Relaxed crystal structures

SnTaS2 (P63/mmc), relaxed in r2SCAN+rVV10:
{"group": "P6_3/mmc", "cell": {"a": 3.313, "c": 17.439}, "sites": [["Sn", "2a", 0, 0, 0], ["Ta", "2c", "1/3", "2/3", 0.25], ["S", "4e", 0, 0, 0.1609]]}

Li2IrSn (F-43m), relaxed in r2SCAN+rVV10:
{"group": "F-43m", "cell": {"a": 6.216}, "sites": [["Li", "4a", 0, 0, 0], ["Li", "4c", 0.25, 0.25, 0.25], ["Ir", "4b", 0.5, 0.5, 0.5], ["Sn", "4d", 0.75, 0.75, 0.75]]}

BaPd2Sn (Pmmn), relaxed in r2SCAN+rVV10:
{"group": "Pmmn", "origin": 2, "cell": {"a": 4.651, "b": 7.203, "c": 6.07}, "sites": [["Ba", "2a", 0.25, 0.25, 0.1409], ["Pd", "4e", 0.25, 0.0559, 0.6181], ["Sn", "2b", 0.25, 0.75, 0.3607]]}

BaPd2Sn (P63/mmc), relaxed in r2SCAN+rVV10:
{"group": "P6_3/mmc", "cell": {"a": 4.614, "c": 11.067}, "sites": [["Ba", "2c", "1/3", "2/3", 0.25], ["Pd", "4f", "1/3", "2/3", 0.5431], ["Sn", "2a", 0, 0, 0]]}

Y2PdSn (P21/m), relaxed in r2SCAN+rVV10:
{"group": "P2_1/m", "cell": {"a": 6.055, "b": 4.412, "c": 7.987, "beta": 110.69}, "sites": [["Y", "2e", 0.209, 0.25, 0.4447], ["Y", "2e", 0.2278, 0.25, 0.9093], ["Pd", "2e", 0.6543, 0.25, 0.2933], ["Sn", "2e", 0.676, 0.25, 0.7923]]}

Y2PdSn (Fm-3m), relaxed in r2SCAN+rVV10:
{"group": "Fm-3m", "cell": {"a": 7.255}, "sites": [["Y", "8c", 0.25, 0.25, 0.25], ["Pd", "4a", 0, 0, 0], ["Sn", "4b", 0.5, 0.5, 0.5]]}

ScPd2Sn (Fm-3m), relaxed in r2SCAN+rVV10:
{"group": "Fm-3m", "cell": {"a": 6.513}, "sites": [["Sc", "4a", 0, 0, 0], ["Pd", "8c", 0.25, 0.25, 0.25], ["Sn", "4b", 0.5, 0.5, 0.5]]}
